Relaxed structures from a DFT study of the fcc Cu(111) / about 10 Å of melt-quenched TiN / fcc Cu(111) junction

They can include metastable forms and reference structures, such as a clean host or a free molecule. Learned potentials proposed many of the starting structures, and made any amorphous part.

The stack (Cu140N35Ti35), relaxed in r2SCAN under constraints:
210
Lattice="8.7588 0 0 2.1897 8.8496 0 0 0 43" pbc="T T F"
Cu 2.92 0 6.5
Cu 7.299 0 6.5
Cu 0.73 1.264 6.5
Cu 5.109 1.264 6.5
Cu 2.92 2.528 6.5
Cu 7.299 2.528 6.5
Cu 5.109 3.793 6.5
Cu 9.489 3.793 6.5
Cu 2.92 5.057 6.5
Cu 7.299 5.057 6.5
Cu 5.109 6.321 6.5
Cu 9.489 6.321 6.5
Cu 2.92 7.585 6.5
Cu 7.299 7.585 6.5
Cu 1.46 0 8.564
Cu 5.839 0 8.564
Cu 3.65 1.264 8.564
Cu 8.029 1.264 8.564
Cu 1.46 2.528 8.564
Cu 5.839 2.528 8.564
Cu 3.65 3.793 8.564
Cu 8.029 3.793 8.564
Cu 1.46 5.057 8.564
Cu 5.839 5.057 8.564
Cu 3.65 6.321 8.564
Cu 8.029 6.321 8.564
Cu 5.839 7.585 8.564
Cu 10.219 7.585 8.564
Cu 8.721 0.045 10.609
Cu 2.161 1.261 10.638
Cu 4.363 2.517 10.626
Cu 2.166 3.769 10.573
Cu 4.391 5.041 10.581
Cu 8.779 5.073 10.63
Cu 2.165 6.34 10.594
Cu 6.624 6.34 10.581
Cu 4.357 7.592 10.576
Cu 6.559 1.279 10.668
Cu 8.724 2.538 10.655
Cu 6.565 3.793 10.666
Cu 8.754 7.611 10.693
Cu 6.57 8.846 10.658
Cu 2.885 5.015 12.529
Cu 5.201 6.336 12.495
Cu 2.831 7.672 12.572
Cu 5.12 1.272 12.715
Cu 2.868 2.54 12.668
Cu 5.063 3.751 12.715
Cu 9.462 3.78 12.68
Cu 7.346 5.071 12.665
Cu 5.074 8.816 12.666
Cu 7.266 0.025 12.833
Cu 0.671 1.286 12.751
Cu 9.474 6.37 12.771
Cu 7.25 2.522 12.852
Cu 7.276 7.61 12.862
Cu 3.712 6.376 14.249
Cu 5.82 5.128 14.548
Cu 3.636 1.309 14.589
Cu 1.499 5.043 14.626
Cu 1.453 0.005 14.732
Cu 1.43 2.479 14.79
Cu 3.618 3.835 14.802
Cu 8.038 3.806 14.8
Cu 5.829 0.08 14.947
Cu 8.002 6.344 14.93
Cu 5.794 7.642 14.996
Cu 10.238 7.588 14.98
Cu 8.046 1.236 15.082
Cu 5.792 2.584 15.098
N 2.474 4.526 16.398
Ti 3.457 6.288 16.56
N 4.791 8.118 16.713
Ti 6.545 4.668 16.894
Ti 9.425 5.4 16.961
Ti 4.071 0.992 17.103
N 5.481 2.712 17.151
N 7.636 6.428 17.227
N 1.801 7.197 17.173
Ti 0.891 0.029 17.39
Ti 7.278 2.164 17.636
N 8.31 3.788 17.553
Ti 8.796 8.033 17.63
Ti 3.752 3.676 17.658
N 4.854 5.431 17.665
N 2.533 1.899 17.92
Ti 5.921 7.138 17.989
Ti 1.15 3.061 18.697
N 4.551 0.057 18.844
N 2.368 4.597 19.182
N 3.458 8.194 19.433
Ti 2.658 0.78 19.606
Ti 4.246 5.417 19.647
N 9.243 8.073 19.568
Ti 8.402 0.651 19.832
N 7.282 2.325 19.836
N 4.772 3.517 19.827
Ti 10.079 6.274 19.812
N 5.922 6.325 20.031
Ti 6.845 4.31 20.082
N 8.463 5.431 20.131
Ti 5.318 1.668 20.202
Ti 7.514 7.403 20.264
N 1.359 2.225 20.377
Ti 3.014 3.437 20.935
N 3.584 1.469 21.274
Ti 3.176 7.648 21.361
N 3.765 5.422 21.574
N 10.216 6.673 21.816
N 8.707 0.507 21.853
Ti 7.631 2.311 21.929
N 6.876 4.316 21.983
Ti 5.643 6.103 22.075
N 6.043 1.331 22.239
Ti 8.52 5.543 22.154
Ti 1.851 1.387 22.278
N 7.513 7.17 22.361
N 4.728 8.03 22.449
Ti 4.426 0.083 22.518
N 2.145 3.407 22.81
Ti 9.46 8.359 22.878
Ti 2.449 5.306 22.986
N 7.861 2.485 24.079
N 9.174 5.579 24.148
Ti 6.007 1.905 24.189
Ti 4.095 7.837 24.292
N 5.59 0.006 24.436
N 2.095 1.026 24.422
Ti 7.425 6.839 24.548
N 10.766 8.256 24.471
N 3.344 5.84 24.647
Ti 2.483 2.913 24.732
N 4.424 2.752 25.076
Ti 8.29 4.095 25.108
Ti 8.968 1.227 25.155
Ti 4.89 4.76 25.161
Ti 1.656 6.62 25.34
Ti 3.936 0.648 25.353
N 6.714 5.245 25.563
N 0.974 3.059 25.996
Cu 6.096 6.849 26.954
Cu 4.104 2.946 27.242
Cu 1.818 4.301 27.348
Cu 8.358 8.043 27.323
Cu 1.873 1.692 27.435
Cu 6.244 1.673 27.428
Cu 6.298 4.287 27.402
Cu 3.987 8.06 27.358
Cu 8.384 0.384 27.54
Cu 8.387 2.907 27.51
Cu 3.962 5.511 27.487
Cu 8.421 5.628 27.472
Cu 4.008 0.384 27.711
Cu 1.82 6.801 27.732
Cu 2.577 2.997 29.449
Cu 4.768 4.235 29.446
Cu 4.767 6.8 29.448
Cu 6.911 0.438 29.53
Cu 4.754 1.747 29.533
Cu 6.942 2.998 29.486
Cu 9.129 4.266 29.496
Cu 6.923 5.524 29.49
Cu 2.517 0.477 29.58
Cu 9.131 1.724 29.565
Cu 2.571 5.48 29.581
Cu 9.093 6.786 29.609
Cu 6.947 7.981 29.566
Cu 2.581 8.062 29.627
Cu 1.085 0.469 31.638
Cu 5.456 0.456 31.59
Cu 3.279 1.73 31.593
Cu 7.645 1.725 31.584
Cu 1.101 2.996 31.576
Cu 5.478 2.99 31.576
Cu 3.299 4.23 31.58
Cu 7.659 4.246 31.581
Cu 5.459 5.506 31.556
Cu 9.85 5.506 31.609
Cu 3.29 6.764 31.601
Cu 7.644 6.756 31.621
Cu 5.46 8.037 31.585
Cu 9.842 8.046 31.617
Cu 3.999 0.461 33.652
Cu 8.379 0.461 33.652
Cu 1.81 1.725 33.652
Cu 6.189 1.725 33.652
Cu 3.999 2.989 33.652
Cu 8.379 2.989 33.652
Cu 1.81 4.254 33.652
Cu 6.189 4.254 33.652
Cu 3.999 5.518 33.652
Cu 8.379 5.518 33.652
Cu 1.81 6.782 33.652
Cu 6.189 6.782 33.652
Cu 3.999 8.046 33.652
Cu 8.379 8.046 33.652
Cu 2.54 0.461 35.716
Cu 6.919 0.461 35.716
Cu 4.729 1.725 35.716
Cu 9.109 1.725 35.716
Cu 2.54 2.989 35.716
Cu 6.919 2.989 35.716
Cu 4.729 4.254 35.716
Cu 9.109 4.254 35.716
Cu 2.54 5.518 35.716
Cu 6.919 5.518 35.716
Cu 4.729 6.782 35.716
Cu 9.109 6.782 35.716
Cu 2.54 8.046 35.716
Cu 6.919 8.046 35.716

The stack (Cu140N35Ti35), relaxed in r2SCAN under constraints:
210
Lattice="8.7588 0 0 2.1897 8.8496 0 0 0 43" pbc="T T F"
Cu 2.92 0 6.5
Cu 7.299 0 6.5
Cu 0.73 1.264 6.5
Cu 5.109 1.264 6.5
Cu 2.92 2.528 6.5
Cu 7.299 2.528 6.5
Cu 5.109 3.793 6.5
Cu 9.489 3.793 6.5
Cu 2.92 5.057 6.5
Cu 7.299 5.057 6.5
Cu 5.109 6.321 6.5
Cu 9.489 6.321 6.5
Cu 2.92 7.585 6.5
Cu 7.299 7.585 6.5
Cu 1.46 0 8.564
Cu 5.839 0 8.564
Cu 3.65 1.264 8.564
Cu 8.029 1.264 8.564
Cu 1.46 2.528 8.564
Cu 5.839 2.528 8.564
Cu 3.65 3.793 8.564
Cu 8.029 3.793 8.564
Cu 1.46 5.057 8.564
Cu 5.839 5.057 8.564
Cu 3.65 6.321 8.564
Cu 8.029 6.321 8.564
Cu 5.839 7.585 8.564
Cu 10.219 7.585 8.564
Cu 4.347 0.04 10.627
Cu 6.546 1.235 10.62
Cu 8.761 2.525 10.608
Cu 2.217 3.802 10.625
Cu 6.545 3.781 10.594
Cu 8.767 5.055 10.587
Cu 2.212 6.322 10.624
Cu 6.536 6.357 10.582
Cu 4.37 7.601 10.648
Cu 8.751 7.573 10.608
Cu 10.934 8.84 10.626
Cu 2.181 1.281 10.652
Cu 4.385 2.538 10.653
Cu 4.386 5.06 10.672
Cu 7.245 5.102 12.515
Cu 7.259 2.488 12.594
Cu 9.532 3.79 12.625
Cu 9.536 6.295 12.641
Cu 7.243 7.652 12.608
Cu 0.699 1.229 12.685
Cu 2.927 2.524 12.731
Cu 2.923 7.589 12.729
Cu 9.454 8.793 12.711
Cu 2.883 0.006 12.758
Cu 5.091 1.271 12.771
Cu 5.108 3.792 12.792
Cu 2.913 5.069 12.777
Cu 5.097 6.329 12.757
Cu 7.953 3.881 14.404
Cu 8.013 6.395 14.449
Cu 7.986 1.272 14.661
Cu 1.355 2.483 14.726
Cu 3.603 3.775 14.792
Cu 3.717 6.349 14.825
Cu 10.225 7.545 14.793
Cu 1.482 0.042 14.92
Cu 3.605 1.223 14.868
Cu 5.792 2.536 14.877
Cu 1.291 4.997 14.912
Cu 5.869 5.062 14.921
Cu 5.9 7.581 14.859
Cu 8.011 8.819 14.878
N 2.825 7.625 16.315
N 6.851 1.452 16.355
N 3.027 4.285 16.555
Ti 7.755 3.137 16.699
N 9.212 5.279 16.836
Ti 7.459 6.058 16.852
Ti 8.618 0.496 17.258
Ti 2.393 2.647 17.316
Ti 2.26 5.998 17.252
Ti 4.636 7.676 17.344
Ti 4.779 4.149 17.451
Ti 5.538 0.652 17.649
N 4.203 2.133 17.764
N 9.048 2.407 17.938
N 6.982 4.468 17.968
N 6.616 7.497 18.135
N 4.13 6.02 18.287
N 9.539 8.631 18.436
N 1.654 0.081 18.665
Ti 9.198 4.475 18.757
N 2.333 3.455 19.169
Ti 6.025 5.815 19.241
N 10.195 6.138 19.309
Ti 8.341 7.435 19.374
Ti 6.933 3.214 19.62
N 5.067 4.088 19.551
Ti 2.339 7.991 19.704
N 5.041 0.495 19.76
Ti 4.068 2.405 19.81
Ti 1.087 1.813 19.874
Ti 3.179 5.154 19.912
Ti 5.463 8.473 19.921
N 8.858 3.421 20.634
N 2.655 1.391 21.082
N 5.759 6.551 21.085
N 3.134 7.066 21.23
N 8.372 0.527 21.261
Ti 6.039 0.515 21.403
N 6.015 2.523 21.406
Ti 8.519 5.27 21.404
N 8.322 7.301 21.427
N 3.583 4.101 21.598
Ti 5.682 4.55 21.665
Ti 1.564 0.047 22.173
Ti 7.936 2.396 22.159
Ti 1.841 3.443 22.188
Ti 10.096 7.51 22.287
N 1.36 5.416 22.583
Ti 6.606 7.366 22.708
Ti 4.431 2.484 22.845
N 7.472 4.506 22.772
Ti 3.497 5.884 22.774
N 4.844 0.429 23.058
N 4.974 4.652 23.648
N 4.674 7.824 23.658
N 2.564 2.575 23.883
N 7.709 1.978 24.093
N 9.631 7.792 24.198
Ti 8.88 5.742 24.275
Ti 6.394 0.695 24.528
Ti 6.685 3.787 24.473
N 7.081 6.336 24.534
Ti 3.389 0.744 24.569
Ti 0.69 2.437 24.772
N 5.085 2.355 24.778
Ti 2.734 7.809 24.765
N 3.095 5.901 24.886
Ti 5.206 6.33 24.926
Ti 3.636 3.915 25.006
N 8.696 4.136 25.343
Cu 5.219 2.413 26.789
Cu 7.305 6.33 26.76
Cu 9.609 4.955 26.941
Cu 3.038 6.165 26.912
Cu 9.551 7.537 26.872
Cu 0.815 0.005 27.018
Cu 7.416 1.165 27.044
Cu 7.472 3.718 27.041
Cu 7.344 8.802 26.954
Cu 2.959 1.229 27.077
Cu 5.246 4.885 27.107
Cu 5.136 7.634 27.093
Cu 0.856 2.419 27.3
Cu 3 3.634 27.336
Cu 8.812 6.263 28.938
Cu 6.648 2.474 29.032
Cu 2.258 7.502 28.995
Cu 6.644 7.507 29.047
Cu 4.465 1.204 29.059
Cu 2.234 5.014 29.116
Cu 6.684 5.013 29.082
Cu 4.439 6.235 29.075
Cu 8.816 8.764 29.058
Cu 8.804 1.164 29.192
Cu 4.505 3.692 29.179
Cu 8.84 3.748 29.172
Cu 4.434 8.784 29.17
Cu 2.263 2.417 29.285
Cu 5.921 1.201 31.133
Cu 5.9 6.257 31.148
Cu 10.267 6.265 31.131
Cu 8.093 7.511 31.128
Cu 1.515 1.174 31.237
Cu 3.747 2.449 31.211
Cu 8.091 2.465 31.184
Cu 1.533 3.738 31.211
Cu 5.939 3.738 31.172
Cu 3.717 4.987 31.167
Cu 8.106 5.019 31.166
Cu 3.698 7.499 31.158
Cu 5.924 8.774 31.153
Cu 10.274 8.754 31.161
Cu 2.986 1.189 33.228
Cu 7.366 1.189 33.228
Cu 0.796 2.453 33.228
Cu 5.176 2.453 33.228
Cu 2.986 3.717 33.228
Cu 7.366 3.717 33.228
Cu 5.176 4.981 33.228
Cu 9.555 4.981 33.228
Cu 2.986 6.246 33.228
Cu 7.366 6.246 33.228
Cu 5.176 7.51 33.228
Cu 9.555 7.51 33.228
Cu 2.986 8.774 33.228
Cu 7.366 8.774 33.228
Cu 4.446 1.189 35.292
Cu 8.825 1.189 35.292
Cu 2.256 2.453 35.292
Cu 6.636 2.453 35.292
Cu 4.446 3.717 35.292
Cu 8.825 3.717 35.292
Cu 2.256 4.981 35.292
Cu 6.636 4.981 35.292
Cu 4.446 6.246 35.292
Cu 8.825 6.246 35.292
Cu 2.256 7.51 35.292
Cu 6.636 7.51 35.292
Cu 4.446 8.774 35.292
Cu 8.825 8.774 35.292

The stack (Cu140N35Ti35), relaxed in r2SCAN under constraints:
210
Lattice="8.7588 0 0 2.1897 8.8496 0 0 0 43" pbc="T T F"
Cu 2.92 0 6.5
Cu 7.299 0 6.5
Cu 0.73 1.264 6.5
Cu 5.109 1.264 6.5
Cu 2.92 2.528 6.5
Cu 7.299 2.528 6.5
Cu 5.109 3.793 6.5
Cu 9.489 3.793 6.5
Cu 2.92 5.057 6.5
Cu 7.299 5.057 6.5
Cu 5.109 6.321 6.5
Cu 9.489 6.321 6.5
Cu 2.92 7.585 6.5
Cu 7.299 7.585 6.5
Cu 1.46 0 8.564
Cu 5.839 0 8.564
Cu 3.65 1.264 8.564
Cu 8.029 1.264 8.564
Cu 1.46 2.528 8.564
Cu 5.839 2.528 8.564
Cu 3.65 3.793 8.564
Cu 8.029 3.793 8.564
Cu 1.46 5.057 8.564
Cu 5.839 5.057 8.564
Cu 3.65 6.321 8.564
Cu 8.029 6.321 8.564
Cu 5.839 7.585 8.564
Cu 10.219 7.585 8.564
Cu 8.735 0.019 10.63
Cu 2.184 1.272 10.646
Cu 6.542 1.252 10.643
Cu 4.368 2.492 10.632
Cu 8.763 2.544 10.614
Cu 2.211 3.779 10.633
Cu 6.57 3.791 10.58
Cu 4.374 5.076 10.6
Cu 8.789 5.067 10.608
Cu 2.191 6.33 10.63
Cu 6.587 6.341 10.595
Cu 4.376 7.617 10.594
Cu 8.764 7.581 10.678
Cu 6.569 8.842 10.657
Cu 7.293 2.517 12.624
Cu 5.076 3.773 12.571
Cu 7.329 5.063 12.573
Cu 5.12 6.379 12.594
Cu 2.925 7.617 12.648
Cu 2.905 0.028 12.722
Cu 0.705 1.296 12.686
Cu 9.53 3.813 12.69
Cu 2.905 5.041 12.687
Cu 7.279 0.005 12.766
Cu 5.065 1.211 12.809
Cu 2.929 2.494 12.793
Cu 9.519 6.3 12.766
Cu 7.3 7.597 12.775
Cu 5.847 5.043 14.468
Cu 5.847 2.589 14.613
Cu 8.018 3.801 14.611
Cu 3.679 6.295 14.617
Cu 1.431 0.121 14.731
Cu 8.053 1.353 14.818
Cu 1.445 2.596 14.8
Cu 3.673 3.847 14.771
Cu 7.99 6.306 14.755
Cu 10.325 7.597 14.762
Cu 5.809 7.7 14.771
Cu 5.927 0.066 15.007
Cu 1.479 5.097 15.134
Cu 3.597 1.456 15.377
N 5.228 7.797 16.634
Ti 5.691 5.669 16.817
Ti 3.45 7.31 16.92
Ti 8.141 4.421 17.018
Ti 9.259 7.126 17.043
N 6.356 0.136 17.122
Ti 5.706 2.023 17.087
N 1.304 4.98 17.179
N 7.511 6.342 17.312
N 3.852 1.717 17.458
Ti 1.79 3.094 17.51
N 6.264 3.949 17.52
Ti 6.686 8.246 17.7
N 4.055 5.784 17.991
N 8.726 2.746 18.288
N 1.96 7.623 18.308
Ti 7.77 0.735 18.625
Ti 2.259 5.536 18.864
N 6.085 1.826 19.143
Ti 4.156 2.398 19.303
N 2.476 3.524 19.304
Ti 6.952 3.476 19.371
Ti 5.048 5.958 19.647
N 6.146 7.697 19.583
N 0.948 0.637 20.111
Ti 0.876 2.556 20.184
N 5.215 4.078 20.35
Ti 1.993 7.716 20.289
N 9.459 6.119 20.376
N 9.242 8.81 20.458
Ti 2.707 0.046 20.631
N 3.367 6.157 20.594
Ti 7.845 7.298 20.658
N 3.906 1.605 21.097
N 7.987 3.372 21.098
Ti 3.284 4.126 21.145
Ti 5.958 1.337 21.2
N 7.078 5.885 21.789
Ti 8.953 4.962 21.868
N 1.625 3.289 21.962
Ti 6.154 4.22 22.234
N 7.55 8.5 22.308
Ti 3.604 6.619 22.505
N 4.792 8.251 22.498
N 6.586 2.268 22.867
N 3.984 4.727 22.928
Ti 3.923 0.83 22.987
Ti 8.68 2.727 23.109
N 2.097 7.494 23.322
Ti 6.565 6.988 23.394
Ti 9.144 8.404 23.455
Ti 2.58 3.56 23.725
N 9.343 4.506 23.978
N 6.186 4.82 24.215
N 4.079 2.381 24.318
Ti 3.956 8.387 24.375
N 8.278 6.892 24.532
N 1.373 1.666 24.677
Ti 6.095 2.546 24.74
Ti 10.255 6.2 24.826
Ti 4.429 5.283 24.914
N 5.89 8.524 24.869
N 6.633 0.631 25.033
Ti 7.737 5.006 25.251
N 2.668 4.686 25.446
N 7.87 2.978 25.54
Ti 8.417 1.101 25.652
Ti 3.178 1.45 25.693
Ti 1.091 3.444 25.848
Ti 7.574 8.254 25.809
Cu 2.767 7.896 27.219
Cu 2.78 5.32 27.405
Cu 4.974 6.616 27.501
Cu 7.231 2.904 27.595
Cu 5.008 4.089 27.636
Cu 9.321 6.684 27.612
Cu 4.959 1.561 27.745
Cu 7.124 5.465 27.757
Cu 2.718 0.211 27.941
Cu 7.156 0.317 27.883
Cu 0.655 1.582 27.94
Cu 2.769 2.818 27.912
Cu 9.298 4.266 28.049
Cu 7.095 7.9 28.12
Cu 3.494 6.71 29.554
Cu 5.68 2.904 29.777
Cu 3.516 4.197 29.784
Cu 5.675 5.441 29.79
Cu 10.093 7.938 29.829
Cu 1.28 0.334 29.946
Cu 3.507 1.595 29.917
Cu 7.861 1.663 29.864
Cu 7.818 4.152 29.908
Cu 1.394 5.47 29.888
Cu 7.941 6.632 29.94
Cu 5.707 0.38 29.956
Cu 1.318 2.913 29.961
Cu 5.64 7.903 29.994
Cu 8.578 0.375 31.938
Cu 6.405 1.657 31.941
Cu 4.226 2.912 31.903
Cu 6.394 4.165 31.929
Cu 4.221 5.446 31.87
Cu 2.064 6.703 31.915
Cu 4.229 0.355 31.973
Cu 2.037 1.623 31.96
Cu 8.598 2.895 31.957
Cu 2.067 4.169 31.951
Cu 8.639 5.396 31.951
Cu 6.43 6.661 31.955
Cu 4.206 7.932 31.961
Cu 8.621 7.944 31.953
Cu 2.77 0.37 33.999
Cu 7.15 0.37 33.999
Cu 0.581 1.634 33.999
Cu 4.96 1.634 33.999
Cu 2.77 2.899 33.999
Cu 7.15 2.899 33.999
Cu 4.96 4.163 33.999
Cu 9.34 4.163 33.999
Cu 2.77 5.427 33.999
Cu 7.15 5.427 33.999
Cu 4.96 6.691 33.999
Cu 9.34 6.691 33.999
Cu 2.77 7.955 33.999
Cu 7.15 7.955 33.999
Cu 1.311 0.37 36.063
Cu 5.69 0.37 36.063
Cu 3.5 1.634 36.063
Cu 7.88 1.634 36.063
Cu 1.311 2.899 36.063
Cu 5.69 2.899 36.063
Cu 3.5 4.163 36.063
Cu 7.88 4.163 36.063
Cu 5.69 5.427 36.063
Cu 10.069 5.427 36.063
Cu 3.5 6.691 36.063
Cu 7.88 6.691 36.063
Cu 5.69 7.955 36.063
Cu 10.069 7.955 36.063

One of the parted halves (Cu70N35Ti35), relaxed in r2SCAN with the first 28 atoms held:
140
Lattice="8.7588 0 0 2.1897 8.8496 0 0 0 43" pbc="T T F"
Cu 3.999 0.461 33.652
Cu 8.379 0.461 33.652
Cu 1.81 1.725 33.652
Cu 6.189 1.725 33.652
Cu 3.999 2.989 33.652
Cu 8.379 2.989 33.652
Cu 1.81 4.254 33.652
Cu 6.189 4.254 33.652
Cu 3.999 5.518 33.652
Cu 8.379 5.518 33.652
Cu 1.81 6.782 33.652
Cu 6.189 6.782 33.652
Cu 3.999 8.046 33.652
Cu 8.379 8.046 33.652
Cu 2.54 0.461 35.716
Cu 6.919 0.461 35.716
Cu 4.729 1.725 35.716
Cu 9.109 1.725 35.716
Cu 2.54 2.989 35.716
Cu 6.919 2.989 35.716
Cu 4.729 4.254 35.716
Cu 9.109 4.254 35.716
Cu 2.54 5.518 35.716
Cu 6.919 5.518 35.716
Cu 4.729 6.782 35.716
Cu 9.109 6.782 35.716
Cu 2.54 8.046 35.716
Cu 6.919 8.046 35.716
N 2.615 4.739 16.062
Ti 3.581 6.413 16.294
N 4.936 8.166 16.638
N 5.368 2.644 16.993
Ti 6.666 4.622 16.972
N 2.025 7.299 16.995
Ti 9.734 5.301 17.065
Ti 4.049 0.944 17.208
N 7.777 6.367 17.183
N 8.425 3.633 17.274
Ti 3.654 3.771 17.372
N 4.83 5.459 17.438
Ti 3.285 8.841 17.511
Ti 9.018 7.875 17.674
N 2.497 1.865 17.812
Ti 7.111 2.24 17.792
Ti 6.032 7.069 17.907
Ti 1.081 2.964 18.558
N 2.169 4.677 18.768
N 4.553 0.1 18.882
N 3.44 8.241 19.433
Ti 4.19 5.439 19.459
Ti 2.638 0.797 19.644
N 9.292 7.977 19.564
Ti 8.361 0.702 19.827
N 7.186 2.355 19.843
N 4.637 3.556 19.773
Ti 10.027 6.148 19.941
N 5.847 6.365 19.934
Ti 6.702 4.344 20.038
N 8.387 5.377 20.184
Ti 5.204 1.722 20.273
N 1.307 2.253 20.315
Ti 7.483 7.412 20.262
Ti 2.894 3.462 20.862
N 3.494 1.522 21.312
N 3.414 5.542 21.275
Ti 3.048 7.711 21.332
N 8.605 0.59 21.864
Ti 7.493 2.377 21.928
N 10.039 6.804 21.894
N 6.666 4.366 21.992
Ti 5.519 6.145 21.954
Ti 8.332 5.54 22.206
Ti 1.744 1.443 22.257
N 5.931 1.36 22.263
N 7.346 7.179 22.372
N 4.603 8.051 22.42
Ti 4.313 0.104 22.537
N 2.06 3.443 22.767
Ti 2.302 5.349 22.895
Ti 9.383 8.419 22.906
N 7.745 2.514 24.096
N 9.073 5.577 24.144
Ti 5.887 1.944 24.211
Ti 3.964 7.887 24.255
N 1.99 1.075 24.394
N 5.463 0.048 24.456
N 3.271 5.886 24.515
N 10.665 8.295 24.495
Ti 7.33 6.888 24.567
Ti 2.376 2.966 24.697
N 4.302 2.788 25.094
Ti 8.166 4.121 25.12
Ti 8.878 1.277 25.167
Ti 4.745 4.801 25.194
Ti 10.336 6.615 25.315
Ti 3.803 0.686 25.361
N 6.577 5.282 25.528
N 0.89 3.101 25.978
Cu 6.077 6.835 27.017
Cu 4.061 2.944 27.241
Cu 1.792 4.308 27.322
Cu 8.338 8.043 27.316
Cu 3.967 8.061 27.328
Cu 1.831 1.691 27.439
Cu 6.218 1.681 27.426
Cu 6.262 4.29 27.389
Cu 8.361 0.39 27.545
Cu 8.355 2.925 27.514
Cu 3.925 5.511 27.511
Cu 8.401 5.631 27.489
Cu 3.987 0.389 27.709
Cu 1.805 6.803 27.714
Cu 2.558 3.002 29.441
Cu 6.894 0.443 29.529
Cu 4.736 1.751 29.531
Cu 6.922 3.003 29.488
Cu 4.749 4.238 29.452
Cu 9.116 4.268 29.498
Cu 6.905 5.524 29.489
Cu 4.751 6.806 29.451
Cu 2.501 0.48 29.58
Cu 9.112 1.729 29.566
Cu 2.547 5.486 29.586
Cu 9.086 6.791 29.608
Cu 6.934 7.982 29.559
Cu 2.568 8.063 29.62
Cu 1.076 0.469 31.636
Cu 5.447 0.457 31.588
Cu 3.269 1.732 31.591
Cu 7.636 1.727 31.585
Cu 1.094 2.996 31.577
Cu 5.47 2.991 31.577
Cu 3.29 4.232 31.58
Cu 7.65 4.247 31.581
Cu 5.451 5.508 31.558
Cu 9.84 5.508 31.612
Cu 3.283 6.767 31.601
Cu 7.637 6.758 31.618
Cu 5.454 8.04 31.585
Cu 9.835 8.049 31.616

One of the parted halves (Cu70N35Ti35, net moment 0.9 μB), relaxed in r2SCAN with the first 28 atoms held:
140
Lattice="8.7588 0 0 2.1897 8.8496 0 0 0 43" pbc="T T F"
Cu 3.999 0.461 33.652
Cu 8.379 0.461 33.652
Cu 1.81 1.725 33.652
Cu 6.189 1.725 33.652
Cu 3.999 2.989 33.652
Cu 8.379 2.989 33.652
Cu 1.81 4.254 33.652
Cu 6.189 4.254 33.652
Cu 3.999 5.518 33.652
Cu 8.379 5.518 33.652
Cu 1.81 6.782 33.652
Cu 6.189 6.782 33.652
Cu 3.999 8.046 33.652
Cu 8.379 8.046 33.652
Cu 2.54 0.461 35.716
Cu 6.919 0.461 35.716
Cu 4.729 1.725 35.716
Cu 9.109 1.725 35.716
Cu 2.54 2.989 35.716
Cu 6.919 2.989 35.716
Cu 4.729 4.254 35.716
Cu 9.109 4.254 35.716
Cu 2.54 5.518 35.716
Cu 6.919 5.518 35.716
Cu 4.729 6.782 35.716
Cu 9.109 6.782 35.716
Cu 2.54 8.046 35.716
Cu 6.919 8.046 35.716
N 2.671 4.702 16.108
Ti 3.63 6.372 16.319
N 4.975 8.141 16.638
Ti 6.736 4.622 16.904
N 5.418 2.602 17.006
N 2.067 7.267 17.004
Ti 9.79 5.287 17.085
Ti 4.083 0.927 17.207
N 7.82 6.353 17.16
N 8.45 3.615 17.296
Ti 3.727 3.742 17.435
N 4.916 5.431 17.451
Ti 3.322 8.809 17.515
Ti 9.061 7.86 17.671
N 2.532 1.84 17.822
Ti 7.152 2.194 17.79
Ti 6.076 7.064 17.892
Ti 1.118 2.941 18.565
N 2.203 4.658 18.804
N 4.583 0.082 18.883
N 3.475 8.205 19.44
Ti 4.204 5.471 19.47
Ti 2.67 0.775 19.649
N 9.322 7.968 19.565
Ti 8.397 0.684 19.83
N 7.211 2.34 19.836
N 4.667 3.564 19.753
Ti 10.049 6.141 19.943
N 5.886 6.347 19.93
Ti 6.719 4.342 20.063
N 8.412 5.366 20.186
Ti 5.229 1.72 20.257
N 1.332 2.23 20.318
Ti 7.513 7.394 20.261
Ti 2.923 3.459 20.851
N 3.526 1.523 21.307
N 3.473 5.529 21.299
Ti 3.072 7.696 21.344
N 8.632 0.572 21.868
Ti 7.526 2.355 21.921
N 10.072 6.774 21.898
N 6.701 4.35 21.981
Ti 5.538 6.151 21.976
Ti 8.37 5.532 22.211
N 5.962 1.346 22.254
Ti 1.774 1.434 22.256
N 7.383 7.173 22.367
N 4.635 8.052 22.415
Ti 4.342 0.098 22.532
N 2.079 3.44 22.761
Ti 2.355 5.337 22.902
Ti 9.4 8.405 22.907
N 7.768 2.516 24.091
Ti 5.915 1.936 24.201
N 9.086 5.577 24.155
Ti 3.995 7.873 24.258
N 5.487 0.038 24.449
N 2.016 1.065 24.393
N 10.687 8.289 24.496
N 3.276 5.878 24.559
Ti 7.336 6.875 24.559
Ti 2.4 2.959 24.697
N 4.328 2.782 25.083
Ti 8.191 4.116 25.128
Ti 8.901 1.27 25.157
Ti 4.782 4.797 25.161
Ti 10.349 6.614 25.317
Ti 3.83 0.682 25.357
N 6.608 5.276 25.548
N 0.913 3.087 25.983
Cu 6.076 6.841 27.006
Cu 4.068 2.95 27.236
Cu 1.792 4.31 27.329
Cu 8.337 8.045 27.329
Cu 3.967 8.067 27.339
Cu 1.838 1.697 27.433
Cu 6.219 1.681 27.427
Cu 6.265 4.291 27.389
Cu 8.362 0.392 27.543
Cu 8.358 2.921 27.515
Cu 3.93 5.516 27.499
Cu 8.401 5.632 27.49
Cu 3.987 0.392 27.71
Cu 1.802 6.805 27.717
Cu 2.56 3.002 29.44
Cu 4.75 4.24 29.447
Cu 4.752 6.806 29.448
Cu 6.896 0.444 29.53
Cu 4.738 1.753 29.532
Cu 6.923 3.004 29.487
Cu 9.116 4.269 29.5
Cu 6.906 5.526 29.489
Cu 2.501 0.482 29.58
Cu 9.114 1.729 29.566
Cu 2.55 5.486 29.582
Cu 9.084 6.792 29.61
Cu 6.933 7.984 29.561
Cu 2.567 8.064 29.621
Cu 1.077 0.47 31.636
Cu 5.447 0.458 31.589
Cu 3.27 1.732 31.591
Cu 7.637 1.728 31.585
Cu 1.094 2.997 31.577
Cu 5.47 2.992 31.576
Cu 3.29 4.232 31.578
Cu 7.65 4.248 31.581
Cu 5.451 5.508 31.557
Cu 9.842 5.508 31.611
Cu 3.283 6.766 31.6
Cu 7.636 6.758 31.619
Cu 5.453 8.04 31.585
Cu 9.835 8.05 31.617
